Relaxed surfaces of PdSc7Bi7HfSr16O48 (P-1)

Miller indices refer to the conventional cell with roughly a = 11.5 Å, b = 11.6 Å, c = 8.2 Å, alpha = 90.0°, beta = 90.0°, gamma = 90.0°. A slab's termination, or an adsorbate's site, needn't be the most stable one. Unless it was free, the lattice is the bulk crystal's, which may come from another functional.

A (001) slab (14 Bi, 2 Hf, 96 O, 2 Pd, 14 Sc and 32 Sr atoms), relaxed in r2SCAN with the first 74 atoms held:
160
Lattice="11.5533 0 0 0.0003 11.6246 0 0 0 31.7766" pbc="T T F"
O 4.149 4.57 11.905
O 4.522 7.486 11.896
Bi 0.009 0.031 12.171
Bi 5.786 0.031 12.171
Sc 2.911 2.968 12.16
Sc 8.646 2.958 12.181
Bi 0.009 5.843 12.171
Hf 5.786 5.843 12.171
Sc 2.925 8.729 12.162
Sc 8.661 8.719 12.183
O 7.05 4.2 12.447
O 7.423 7.117 12.437
O 1.654 1.252 12.466
O 7.441 1.274 12.476
O 1.232 4.173 12.492
O 1.659 7.089 12.506
O 1.223 10.007 12.463
O 7.015 9.993 12.498
O 5.368 0.174 14.218
Sr 0.068 2.736 14.238
Sr 5.813 2.817 14.173
O 3.288 2.99 14.236
O 9.126 3.039 14.225
Sr 2.925 5.672 14.198
Sr 8.582 5.663 14.167
O 5.419 5.929 14.214
O 11.105 5.947 14.216
Sr 0.061 8.543 14.182
Sr 5.818 8.52 14.198
O 3.298 8.892 14.226
O 9.138 8.888 14.217
Sr 2.868 11.473 14.195
Sr 8.614 11.474 14.21
O 11.074 0.189 14.287
O 1.643 1.216 15.888
O 1.25 4.194 15.937
O 7.04 4.183 15.941
O 1.651 7.14 15.901
O 7.46 7.112 15.935
O 1.156 10.029 15.875
O 7.053 10.018 15.911
O 7.467 1.278 15.952
Bi 8.691 8.762 16.24
Pd 0.013 0.047 16.259
Sc 5.79 0.047 16.259
Bi 8.683 2.941 16.251
Bi 2.89 2.955 16.279
Sc 0.014 5.859 16.259
Sc 5.79 5.859 16.259
Bi 2.897 8.776 16.267
O 4.528 1.7 16.607
O 10.424 1.689 16.643
O 4.121 4.605 16.583
O 9.929 4.577 16.617
O 4.541 7.534 16.577
O 10.331 7.524 16.581
O 4.113 10.44 16.566
O 9.938 10.502 16.631
O 0.506 11.529 18.231
Sr 2.966 0.244 18.308
Sr 8.712 0.244 18.323
O 2.442 2.83 18.301
O 8.283 2.826 18.292
Sr 5.763 3.198 18.32
Sr 11.519 3.175 18.336
O 0.475 5.771 18.302
O 6.161 5.789 18.304
Sr 8.656 6.045 18.32
O 2.454 8.679 18.293
O 8.292 8.727 18.283
Sr 5.767 8.901 18.345
Sr 11.513 8.981 18.28
O 6.212 11.543 18.3
Sr 2.999 6.055 18.351
O 1.622 5.007 7.849
O 7.01 9.897 7.84
O 7.585 1.138 7.853
Bi 2.976 3.159 7.926
O 7.083 4.137 7.856
O 7.634 6.959 7.869
O 1.566 10.825 7.886
Bi 3.063 8.82 7.993
Bi 8.635 2.877 8.117
Bi 8.649 8.716 8.071
Sc 5.865 0.088 8.197
Sc 11.462 5.775 8.201
Sc 5.915 5.874 8.198
O 10.467 7.585 8.209
Pd 11.492 11.61 8.169
O 4.549 1.546 8.446
O 10.389 1.674 8.386
O 4.546 7.372 8.433
O 10.061 4.421 8.462
O 4.401 4.514 8.468
O 4.361 10.303 8.511
O 9.994 10.375 8.52
Sr 3.025 0.241 10.02
O 2.447 2.894 9.989
O 2.406 8.585 9.987
O 0.521 0.19 10.109
Sr 8.716 0.212 10.131
O 8.306 2.802 10.144
Sr 5.742 3.109 10.085
O 6.221 5.797 10.144
O 0.395 5.894 10.126
Sr 2.994 5.941 10.06
Sr 8.661 5.973 10.146
O 8.383 8.631 10.116
Sr 5.795 8.85 10.125
Sr 11.529 3.036 10.208
Sr 11.488 8.903 10.163
O 6.283 11.533 10.154
O 4.545 1.687 11.84
O 9.945 4.58 11.825
O 4.127 10.417 11.839
O 9.952 10.413 11.825
O 10.333 1.673 11.928
O 10.344 7.514 11.895
O 9.899 4.67 20.04
O 4.618 1.78 20.084
O 10.42 1.761 20.094
O 4.572 7.554 20.144
O 10.416 7.579 20.082
O 4.096 10.465 20.136
O 9.902 10.495 20.062
O 4.122 4.621 20.164
Sc 2.885 2.992 20.314
Sc 2.899 8.769 20.313
Bi 0.043 0.054 20.369
Bi 5.809 0.051 20.377
Sc 8.683 2.955 20.426
Hf 5.821 5.848 20.363
Bi 0.05 5.863 20.36
Sc 8.701 8.727 20.434
O 1.778 1.203 20.534
O 7.012 4.181 20.563
O 1.766 7.049 20.6
O 7.474 7.084 20.597
O 7.516 1.233 20.654
O 1.204 4.126 20.673
O 1.206 9.96 20.659
O 6.99 9.976 20.665
Sr 5.835 2.821 22.181
Sr 8.723 5.615 22.191
Sr 5.824 8.465 22.216
Sr 8.781 11.381 22.232
Sr 11.453 2.779 22.328
Sr 3.039 5.785 22.301
Sr 11.501 8.535 22.312
Sr 2.934 11.605 22.319
O 11.251 0.18 22.413
O 5.442 0.251 22.415
O 8.987 3.152 22.4
O 5.51 5.986 22.4
O 11.213 5.962 22.395
O 9.037 8.927 22.403
O 3.326 3.141 22.46
O 3.328 8.983 22.465
O 2.355 2.362 23.211
O 2.405 8.178 23.247

A (001) slab (14 Bi, 2 Hf, 96 O, 2 Pd, 14 Sc and 32 Sr atoms), relaxed in r2SCAN with the first 56 atoms held:
160
Lattice="11.5533 0 0 0.0003 11.6246 0 0 0 30.0893" pbc="T T F"
O 9.912 4.598 13.544
O 4.556 1.693 13.552
O 10.348 1.68 13.588
O 4.149 4.57 13.613
O 4.522 7.486 13.603
O 10.34 7.513 13.558
O 4.13 10.412 13.575
O 9.918 10.434 13.585
Bi 0.009 0.031 13.879
Bi 5.786 0.031 13.879
Sc 2.911 2.968 13.867
Sc 8.646 2.958 13.889
Bi 0.009 5.843 13.879
Hf 5.786 5.843 13.879
Sc 2.925 8.729 13.869
Sc 8.661 8.719 13.891
O 7.423 7.117 14.145
O 1.654 1.252 14.174
O 7.441 1.274 14.183
O 1.232 4.173 14.2
O 7.05 4.2 14.155
O 1.659 7.089 14.214
O 1.223 10.007 14.171
O 7.015 9.993 14.206
O 5.368 0.174 15.926
Sr 0.068 2.736 15.946
Sr 5.813 2.817 15.881
O 3.288 2.99 15.943
O 9.126 3.039 15.932
Sr 2.925 5.672 15.906
Sr 8.582 5.663 15.875
O 5.419 5.929 15.922
O 11.105 5.947 15.924
Sr 0.061 8.543 15.89
Sr 5.818 8.52 15.905
O 3.298 8.892 15.934
O 9.138 8.888 15.925
Sr 2.868 11.473 15.903
Sr 8.614 11.474 15.917
O 11.074 0.189 15.995
O 1.643 1.216 17.595
O 1.25 4.194 17.645
O 7.04 4.183 17.649
O 1.651 7.14 17.609
O 7.46 7.112 17.642
O 1.156 10.029 17.583
O 7.053 10.018 17.619
O 7.467 1.278 17.66
Bi 8.691 8.762 17.947
Pd 0.013 0.047 17.967
Sc 5.79 0.047 17.967
Bi 8.683 2.941 17.959
Bi 2.89 2.955 17.986
Sc 0.014 5.859 17.967
Sc 5.79 5.859 17.967
Bi 2.897 8.776 17.975
O 3.137 2.96 7.74
O 9.094 2.963 7.716
O 5.336 6.021 7.739
O 3.156 8.867 7.723
O 9.104 8.914 7.702
O 11.286 0.132 7.798
O 5.337 0.219 7.758
O 11.197 5.976 7.755
Sr 5.642 2.63 7.925
Sr 2.994 5.635 7.933
Sr 8.834 5.598 7.906
Sr 5.66 8.436 7.914
Sr 11.533 8.43 7.885
Sr 2.96 11.44 7.896
Sr 0.011 2.62 7.965
Sr 8.86 11.475 7.963
O 6.981 4.112 9.405
O 7.487 7.046 9.398
O 7.002 9.947 9.4
O 1.671 1.142 9.472
O 7.474 1.217 9.455
O 1.18 4.109 9.509
O 1.681 7.071 9.461
O 1.089 9.952 9.459
Sc 0.016 5.814 9.746
Sc 5.797 5.811 9.733
Bi 8.67 8.729 9.731
Sc 5.778 11.609 9.713
Pd 0.017 0.01 9.784
Bi 2.864 2.921 9.811
Bi 8.649 2.905 9.751
Bi 2.87 8.752 9.793
O 4.051 4.637 10.037
O 4.036 10.472 10.031
O 4.572 1.745 10.1
O 10.461 1.703 10.074
O 9.841 4.613 10.057
O 10.364 7.549 10.052
O 4.584 7.576 10.068
O 9.871 10.549 10.085
O 2.446 2.808 11.819
O 8.285 2.798 11.784
O 0.444 5.734 11.833
O 6.153 5.749 11.81
O 2.46 8.647 11.808
O 8.29 8.688 11.771
O 0.478 11.497 11.792
O 6.189 11.505 11.823
Sr 2.946 0.215 11.888
Sr 8.684 0.207 11.908
Sr 11.506 3.145 11.904
Sr 5.756 3.169 11.903
Sr 2.975 6.029 11.923
Sr 8.649 6.026 11.899
Sr 5.763 8.879 11.929
Sr 11.503 8.961 11.854
O 4.073 10.47 18.241
O 4.536 1.722 18.287
O 10.449 1.721 18.328
O 4.101 4.629 18.258
O 9.901 4.594 18.301
O 4.558 7.559 18.263
O 10.345 7.554 18.261
O 9.906 10.534 18.316
O 0.475 11.536 19.904
O 2.487 2.863 20.017
O 8.304 2.855 20.008
O 0.42 5.815 19.98
O 6.11 5.833 19.995
O 2.474 8.703 20.006
O 8.322 8.772 19.995
O 6.163 11.607 19.984
Sr 2.943 0.18 20.129
Sr 8.69 0.184 20.134
Sr 5.748 3.104 20.146
Sr 2.965 5.993 20.14
Sr 11.508 8.932 20.094
Sr 11.531 3.093 20.168
Sr 8.66 5.976 20.16
Sr 5.767 8.836 20.189
O 10.195 1.584 21.739
O 4.259 4.488 21.744
O 4.425 1.591 21.784
O 10.043 4.523 21.775
O 4.38 7.397 21.762
O 10.197 7.411 21.756
O 4.263 10.321 21.771
O 10.04 10.333 21.759
Hf 5.818 5.901 21.924
Bi 0.033 0.077 21.985
Bi 5.817 0.074 22.011
Sc 8.563 3.028 22.008
Sc 2.875 3.053 21.993
Bi 0.047 5.899 22.001
Sc 2.872 8.759 21.985
Sc 8.585 8.773 22.002
O 7.135 4.359 22.136
O 7.29 7.274 22.108
O 1.548 1.415 22.163
O 1.325 10.133 22.174
O 7.343 1.406 22.255
O 1.302 4.295 22.257
O 1.57 7.211 22.289
O 7.095 10.125 22.27

A (1-10) slab (14 Bi, 2 Hf, 96 O, 2 Pd, 14 Sc and 32 Sr atoms), relaxed in r2SCAN with the first 79 atoms held:
160
Lattice="8.1752 0 0 -0.0567 16.3894 0 0 0 31.7889" pbc="T T F"
O 2.026 0.255 11.874
O 4.39 2.117 11.891
O 7.887 2.107 11.927
O 4.409 10.224 11.86
O 7.83 10.27 11.884
O 6.052 12.649 11.947
O 6.099 4.566 11.955
Sc 4.072 0.05 12.191
Hf 8.159 0.05 12.191
Sc 8.134 4.116 12.178
Bi 4.077 4.154 12.18
Pd 4.043 8.245 12.191
Bi 8.131 8.245 12.191
Bi 4.01 12.336 12.201
Sc 8.129 12.374 12.203
O 2.035 3.841 12.434
O 1.988 11.924 12.426
O 0.257 6.22 12.497
O 3.678 6.266 12.521
O 0.2 14.383 12.454
O 3.697 14.373 12.49
O 6.06 16.235 12.507
O 6.015 8.006 12.644
Sr 6.123 1.964 14.051
Sr 6.097 6.03 14.15
Sr 6.054 10.198 14.052
Sr 6.08 14.295 14.095
O 0.255 0.325 14.246
O 4.403 3.891 14.228
O 7.815 3.859 14.243
O 0.243 8.56 14.214
O 3.655 8.603 14.158
O 7.793 12.044 14.243
O 4.348 12.059 14.238
O 3.749 0.357 14.257
Sr 1.974 2.184 14.347
Sr 1.926 14.604 14.305
Sr 1.982 6.366 14.351
Sr 1.955 10.423 14.425
O 2.009 4.373 15.895
O 1.978 12.624 15.894
O 4.35 6.229 15.967
O 7.827 6.221 15.989
O 6.069 8.654 16.035
O 4.372 14.432 16.03
O 7.768 14.413 15.995
O 6.096 0.452 16.1
Bi 4.056 0.08 16.299
Sc 8.161 0.081 16.253
Sc 4.05 4.173 16.288
Bi 8.137 4.173 16.288
Bi 4.043 8.266 16.277
Sc 8.113 8.265 16.322
Sc 4.021 12.368 16.288
Bi 8.109 12.368 16.288
O 2.003 7.894 16.475
O 3.671 10.303 16.545
O 1.974 16.081 16.541
O 0.273 2.125 16.586
O 3.749 2.117 16.609
O 0.275 10.322 16.581
O 6.09 3.973 16.681
O 6.064 12.111 16.681
Sr 6.118 1.98 18.225
Sr 6.125 6.161 18.228
Sr 6.088 14.312 18.15
O 0.284 4.486 18.332
O 3.697 4.454 18.348
O 4.35 7.989 18.318
O 7.844 8.02 18.33
Sr 6.117 10.131 18.271
O 0.25 12.691 18.333
O 3.694 12.676 18.338
Sr 2.003 2.315 18.426
O 4.388 16.132 18.418
O 7.8 16.175 18.361
Sr 1.976 6.381 18.525
Sr 1.963 10.44 18.48
Sr 1.988 14.537 18.524
O 2.028 4.211 7.806
O 3.817 14.296 7.831
O 6.051 0.107 7.876
O 7.926 6.199 7.867
O 4.243 6.231 7.993
O 6.029 8.598 7.969
Bi -0.033 12.347 7.991
Bi -0.002 4.182 8.117
O 8.058 14.474 8.144
Sc 8.12 0.026 8.176
Sc 3.991 4.149 8.172
Sc 8.111 8.222 8.209
Bi 4.031 8.256 8.196
Sc 4.2 12.38 8.242
Bi 3.99 16.38 8.178
O 0.031 2.132 8.326
O 3.753 10.374 8.252
O 6.082 4.03 8.387
O 2.02 0.055 8.464
O 3.99 2.067 8.465
O 2.011 8.108 8.473
O 0.064 10.158 8.517
O 6.097 12.296 8.51
Sr 6.093 6.072 9.92
Sr 6.146 1.977 10.001
Sr 6.158 10.199 10.006
O 0.267 4.432 10.145
O 3.755 4.436 10.138
O 0.362 12.524 10.078
O 3.621 12.541 10.12
Sr 6.245 14.404 10.056
O 7.829 16.313 10.144
Sr 1.951 2.149 10.159
O 7.843 7.857 10.174
O 4.455 7.97 10.241
Sr 1.942 10.394 10.182
Sr 1.935 14.565 10.241
O 4.322 16.03 10.161
Sr 2.016 6.275 10.255
O 2.064 8.462 11.726
O 2.068 0.436 20.085
O 4.459 2.064 20.147
O 7.793 2.098 20.134
O 6.06 4.536 20.121
O 1.957 8.548 20.143
O 4.397 10.377 20.118
O 7.782 10.351 20.199
O 6.085 12.85 20.154
Sc 8.11 12.351 20.326
Pd 4.05 0.082 20.44
Bi 8.088 0.065 20.406
Bi 4.016 4.199 20.404
Hf 8.072 8.281 20.414
Bi 4.05 12.423 20.395
Sc 8.152 4.201 20.475
Sc 4.024 8.309 20.461
O 1.999 3.731 20.567
O 1.99 12.056 20.61
O 3.54 14.513 20.643
O 0.239 6.247 20.661
O 3.661 6.239 20.674
O 6.062 8.028 20.746
O 0.241 14.426 20.666
O 5.959 16.155 20.919
Sr 6.076 2.106 22.172
Sr 6.191 5.964 22.178
Sr 5.975 10.151 22.215
Sr 2.023 2.063 22.281
Sr 1.878 10.3 22.341
O 0.238 0.299 22.444
O 3.735 0.316 22.403
O 4.316 3.963 22.438
O 7.745 3.986 22.413
Sr 1.976 6.728 22.372
O 4.381 12.278 22.432
Sr 6.263 14.093 22.352
Sr 1.938 14.658 22.442
O 0.205 8.504 22.457
O 3.699 8.614 22.45
O 7.817 12.043 22.452
O 0.152 13.116 23.355

A (110) slab (14 Bi, 2 Hf, 96 O, 2 Pd, 14 Sc and 32 Sr atoms), relaxed in r2SCAN with the first 75 atoms held:
160
Lattice="8.1752 0 0 -0.0315 16.389 0 0 0 30.338" pbc="T T F"
O 3.793 2.018 11.923
O 3.711 10.114 11.871
O 0.299 10.17 11.914
O 0.299 2.007 11.955
O 2.128 7.692 11.975
O 2.039 16.023 12.01
Sc 0.03 4.013 12.212
Bi 4.1 4.058 12.212
Bi 0.013 8.144 12.217
Pd 4.1 8.144 12.217
Bi 4.1 12.23 12.221
Sc -0.005 12.276 12.222
Hf -0.003 16.339 12.217
Sc 4.084 16.339 12.217
O 6.161 0.265 12.424
O 7.901 6.118 12.519
O 6.072 8.596 12.459
O 4.407 14.27 12.51
O 7.901 14.282 12.479
O 2.074 4.298 12.602
O 4.489 6.175 12.563
O 2.06 12.427 12.594
Sr 2.027 2.053 14.066
Sr 2.039 10.293 14.109
Sr 2.033 14.467 14.12
O 4.473 3.777 14.248
Sr 2.089 6.271 14.158
O 0.313 8.438 14.243
O 3.735 8.463 14.198
O 0.301 0.201 14.275
O 3.798 0.237 14.286
O 7.868 3.741 14.267
O 4.407 11.908 14.256
O 7.884 11.931 14.264
Sr 6.182 14.169 14.338
Sr 6.181 1.841 14.374
Sr 6.189 5.896 14.381
Sr 6.154 10.09 14.443
O 6.155 7.886 15.895
O 0.35 6.069 16.003
O 3.795 6.073 16.019
O 0.341 14.263 16.013
O 3.754 14.278 16.045
O 6.122 16.072 16.006
O 2.079 3.63 16.055
O 2.066 11.824 16.112
Bi 0.035 4.022 16.314
Sc 4.122 4.022 16.314
Sc 0.015 8.107 16.345
Bi 4.134 8.109 16.307
Bi 0.019 12.216 16.314
Sc 4.106 12.216 16.314
Sc 0.023 16.326 16.283
Bi 4.079 16.324 16.321
O 6.147 12.608 16.517
O 4.449 1.97 16.61
O 7.894 1.975 16.625
O 6.165 4.414 16.573
O 2.091 8.361 16.622
O 4.459 10.154 16.583
O 7.872 10.17 16.615
O 2.089 0.158 16.734
Sr 2.056 2.148 18.247
Sr 2.059 14.343 18.185
Sr 2.064 6.202 18.255
O 4.446 7.807 18.343
Sr 2.031 10.264 18.291
O 0.376 4.302 18.361
O 3.771 4.267 18.38
O 7.944 7.843 18.353
O 0.329 12.502 18.364
O 3.806 12.525 18.372
O 4.478 15.97 18.431
O 7.9 15.995 18.385
Sr 6.155 1.773 18.47
O 6.097 16.271 7.772
O 0.182 6.102 7.933
O 6.11 8.053 7.927
O 2.018 11.964 7.894
O 2.049 3.812 7.956
O 3.866 6.123 7.984
O 0.153 14.287 7.967
O 3.864 14.291 7.973
Bi 0.018 4.064 8.177
Sc 4.066 4.066 8.212
Bi 4.096 8.136 8.213
Sc 8.108 8.111 8.186
Bi -0.002 12.26 8.183
Sc 4.031 12.305 8.202
Bi 4.105 16.327 8.173
Sc 8.078 16.305 8.179
O 2.07 0.079 8.397
O 8.057 2.013 8.443
O 6.132 4.176 8.385
O 4.187 10.184 8.442
O 8.028 10.188 8.424
O 6.112 12.346 8.448
O 4.215 2.006 8.463
O 2.034 8.282 8.457
Sr 2.015 2.04 10.042
Sr 2.035 6.159 9.956
Sr 2.01 10.328 9.994
Sr 2.007 14.423 10.023
O 7.902 16.123 10.136
Sr 6.163 1.852 10.22
O 0.291 4.359 10.191
O 3.808 4.383 10.166
Sr 6.162 5.967 10.233
O 7.904 7.862 10.166
Sr 6.109 10.076 10.169
O 0.322 12.507 10.193
O 3.724 12.486 10.171
O 4.411 16.066 10.177
O 4.47 7.829 10.258
Sr 6.172 14.227 10.277
O 6.131 3.875 11.814
O 6.115 12 11.803
Sr 6.225 5.994 18.526
Sr 6.173 9.967 18.467
Sr 6.178 14.133 18.493
O 3.715 1.881 20.113
O 6.153 3.661 20.098
O 6.144 11.967 20.075
O 0.371 1.932 20.202
O 2.077 7.755 20.21
O 0.365 10.143 20.22
O 3.751 10.176 20.17
O 2.145 15.866 20.167
Bi 4.126 4.018 20.436
Hf 0.03 8.097 20.412
Bi 4.096 12.21 20.424
Bi 0.006 16.284 20.428
Pd 4.113 16.31 20.432
Sc 0.042 4.051 20.498
Sc 4.143 8.115 20.487
Sc 0.065 12.153 20.493
O 7.866 6.051 20.573
O 6.178 8.477 20.587
O 6.117 0.365 20.658
O 4.513 6.037 20.712
O 7.882 14.254 20.67
O 2.092 4.261 20.823
O 2.09 12.505 20.848
O 4.481 14.343 20.79
Sr 2.15 1.992 22.159
Sr 2.131 6.398 22.248
Sr 2.046 10.056 22.191
Sr 2.235 14.553 22.216
Sr 6.206 10.144 22.334
O 3.85 0.142 22.402
Sr 6.206 2.085 22.358
Sr 6.343 5.936 22.375
Sr 6.273 13.878 22.428
O 0.376 0.056 22.469
O 4.358 3.689 22.48
O 7.817 3.897 22.474
O 0.278 8.17 22.464
O 3.8 8.29 22.468
O 4.474 12.046 22.471
O 7.814 11.984 22.468

A (010) slab (7 Bi, 1 Hf, 48 O, 1 Pd, 7 Sc and 16 Sr atoms), relaxed in r2SCAN with the first 32 atoms held:
80
Lattice="8.1752 0 0 0.0126 11.5533 0 0 0 26.6258" pbc="T T F"
Sr 2.121 0.057 11.639
O 6.187 2.427 11.718
Sr 2.063 5.802 11.72
O 6.185 8.267 11.714
Bi 4.144 8.67 11.837
Sc 0.047 2.902 11.879
Bi 4.165 2.877 11.851
O 2.123 3.278 11.894
Sc 0.074 8.637 11.869
O 2.119 9.115 11.942
Sr 6.211 5.747 12.086
Sr 6.233 11.504 12.062
O 0.382 1.223 13.083
O 3.827 1.237 13.091
O 0.343 7.041 13.111
O 3.837 7.027 13.08
O 4.478 4.107 13.5
O 7.975 4.14 13.482
O 4.517 9.915 13.472
O 7.913 9.904 13.51
Sr 2.095 2.914 14.576
Sr 2.071 8.571 14.566
O 6.197 0.46 14.659
O 6.205 6.146 14.677
Bi 0.066 0 14.754
Sc 4.154 0 14.754
O 2.115 5.408 14.832
Hf 0.072 5.777 14.754
Sc 4.16 5.777 14.754
Sr 6.249 2.983 14.943
Sr 6.225 8.64 14.933
O 2.123 11.094 14.85
O 8.112 4.054 7.839
O 8.154 9.816 7.798
O 4.266 4.013 7.973
O 4.293 9.884 7.982
Sr 2.187 3.069 8.658
O 6.197 6.316 8.74
Sr 2.165 8.747 8.717
O 6.116 0.425 8.939
Sr 6.118 2.898 9.025
Sc 4.232 5.612 8.965
O 2.111 5.679 8.955
Bi 8.174 5.703 8.973
Bi 0.018 11.449 8.966
Pd 4.175 11.449 9.048
Sr 6.193 8.751 9.099
O 2.173 11.18 9.118
O 0.325 1.714 9.898
O 0.297 7.508 9.995
O 3.814 1.741 10.064
O 3.907 7.588 10.073
O 4.443 4.638 10.708
O 7.96 4.622 10.691
O 7.966 10.372 10.671
O 4.405 10.563 10.768
O 3.856 1.72 15.879
O 0.347 1.766 15.855
O 0.307 7.496 15.908
O 3.915 7.531 15.862
O 8.014 4.589 16.437
O 7.968 10.392 16.454
O 4.409 4.571 16.553
O 4.415 10.373 16.553
Sr 2.073 0.036 17.536
Sr 2.057 5.79 17.498
Sc 0.132 2.732 17.61
O 6.199 2.719 17.613
Bi 4.11 2.783 17.606
Sc 0.146 8.487 17.623
Bi 4.117 8.576 17.606
O 6.213 8.554 17.638
O 2.122 3.346 17.807
Sr 6.303 5.884 17.778
O 2.126 9.143 17.808
Sr 6.268 0.098 17.896
O 0.166 1.07 18.57
O 0.18 6.843 18.595
O 4.047 1.124 18.728
O 4.057 6.896 18.688

A (-111) slab (14 Bi, 2 Hf, 96 O, 2 Pd, 14 Sc and 32 Sr atoms), relaxed in r2SCAN with the first 64 atoms held:
160
Lattice="14.1604 0 0 -4.7012 13.3843 0 0 0 26.7029" pbc="T T F"
O 3.51 5.112 11.484
O 8.301 11.751 11.475
Sr 12.891 3.215 11.839
Sr 1.222 6.574 11.765
Sr 3.528 9.913 11.827
Sr 5.927 13.338 11.813
Bi 0.011 0.035 11.906
Sc 7.096 0.075 11.92
O 7.964 1.922 11.918
Sc 2.376 3.386 11.92
Hf 9.457 3.386 11.92
O 10.95 4.85 11.922
Sc -2.343 6.697 11.919
Bi 4.742 6.737 11.933
O -1.49 8.669 11.928
Bi 0.026 10.078 11.92
Sc 7.106 10.078 11.92
O 1.541 11.488 11.912
Sr 6.022 3.557 12
Sr 8.285 6.819 12.026
Sr -3.477 10.244 12.013
Sr 3.53 0.198 12.075
O 1.243 1.66 12.355
O 5.911 8.406 12.364
O 12.653 0.768 13.13
O 3.933 2.609 13.089
O 8.628 9.256 13.088
O -1.13 11.28 13.144
O 8.269 4.561 13.177
O -0.779 6.15 13.203
O 3.097 7.485 13.153
O 3.902 12.74 13.21
O 5.55 5.7 13.54
O -3.839 12.371 13.493
O 5.92 0.504 13.598
O 10.336 2.522 13.591
O 1.556 4.344 13.597
O 10.658 7.203 13.603
O 6.28 11.008 13.623
O 0.849 9.212 13.739
O 3.508 10.056 14.319
O -1.162 3.43 14.374
Sr 8.29 1.592 14.703
Sr 10.658 4.889 14.671
Sr -1.206 8.245 14.749
Sr 1.273 11.597 14.7
O 3.196 0.318 14.786
Bi 4.74 1.733 14.816
Sc 11.82 1.733 14.816
O 6.283 3.148 14.846
Bi 0.023 5.088 14.795
Sc 7.122 5.073 14.785
O 7.939 6.997 14.812
Pd 2.389 8.425 14.816
Bi 9.469 8.425 14.816
O -3.161 9.853 14.821
Sc -2.343 11.777 14.847
Bi 4.756 11.762 14.837
Sr 1.189 1.874 14.93
Sr 3.506 5.253 14.933
Sr 5.984 8.605 14.883
Sr 8.281 11.961 14.962
O 10.642 0.036 15.258
O 1.271 6.794 15.313
O 6.166 0.749 7.892
O 1.372 3.9 7.872
O 10.954 7.569 7.891
O 6.134 10.624 7.874
O -3.837 12.627 8.038
O 10.158 2.752 8.066
O 5.476 6.04 8.101
O 0.763 9.418 8.062
O -1.269 13.38 8.56
O 8.226 6.762 8.684
Sr 1.213 1.58 8.759
Sr 5.878 8.279 8.8
Sr 3.54 5.013 8.939
Sr 1.175 11.728 8.876
Sc 11.518 1.863 9.014
O 12.735 3.58 8.981
Bi 0.119 4.951 9.044
Sr 10.553 5.027 8.982
Sc 2.116 8.536 9.003
O 3.341 10.246 8.954
Bi 4.866 11.657 9.039
Sr 8.268 11.693 8.98
Bi 4.798 1.577 9.087
Sr 8.196 1.926 9.11
Sc 6.908 5.218 9.082
O 1.507 6.538 9.051
Bi 9.529 8.306 9.068
Sr -1.242 8.639 9.067
Pd -2.469 11.878 9.124
O 6.243 13.245 9.06
O 5.881 3.352 9.292
O -3.546 10.168 9.419
O 3.182 2.496 10.026
O -1.195 6.251 10.03
O 7.936 9.267 9.991
O 3.515 12.916 10.013
O -0.83 10.946 10.122
O 13.438 0.967 10.188
O 8.537 4.207 10.198
O 3.909 7.745 10.294
O 5.524 0.716 10.755
O 10.724 2.209 10.787
O 0.827 4.189 10.808
O 6.304 5.916 10.849
O 10.299 7.513 10.761
O 1.272 8.863 10.804
O 5.589 10.927 10.809
O -3.004 12.508 10.859
O 3.93 7.611 15.823
O 13.318 0.904 15.94
O 3.457 2.96 15.886
O -1.543 5.931 15.868
O 8.181 9.655 15.876
O -0.747 11.076 15.934
O 3.184 12.609 15.881
O 8.64 4.393 15.966
O 0.84 4.138 16.448
O 5.585 0.846 16.548
O 1.693 9.377 16.52
O 5.545 10.724 16.452
O -3.438 12.309 16.534
O 10.936 2.617 16.638
O 5.914 5.62 16.646
O 10.369 7.625 16.55
O 8.241 1.778 17.441
O -1.024 8.425 17.434
Hf 14.022 0.228 17.637
Sr 5.968 3.236 17.638
Sr -3.495 10.031 17.623
Bi -0.04 10.241 17.628
Sr 3.458 0.086 17.722
O 1.394 1.58 17.686
Sc 2.621 3.241 17.709
Bi 9.358 3.55 17.661
O 3.255 5.268 17.66
Sc -2.136 6.58 17.677
Bi 4.593 6.871 17.672
Sc 7.38 10.015 17.699
O 8.086 11.929 17.661
Sc 2.616 13.286 17.669
Sr 10.739 0.132 17.83
Sr 1.209 6.797 17.809
Sr 8.296 6.788 17.788
O 6.128 8.249 17.754
Sr -1.161 3.494 17.947
Sr 3.617 10.224 17.96
O 10.711 5.057 18.077
O 1.43 11.574 18.146
O 3.997 2.361 18.624
O -0.73 5.771 18.645
O 8.719 9.064 18.615
O 4.04 12.499 18.632
O 12.773 1.217 18.74
O -1.479 11.086 18.743
O 7.93 4.386 18.793
O 3.322 7.9 18.835
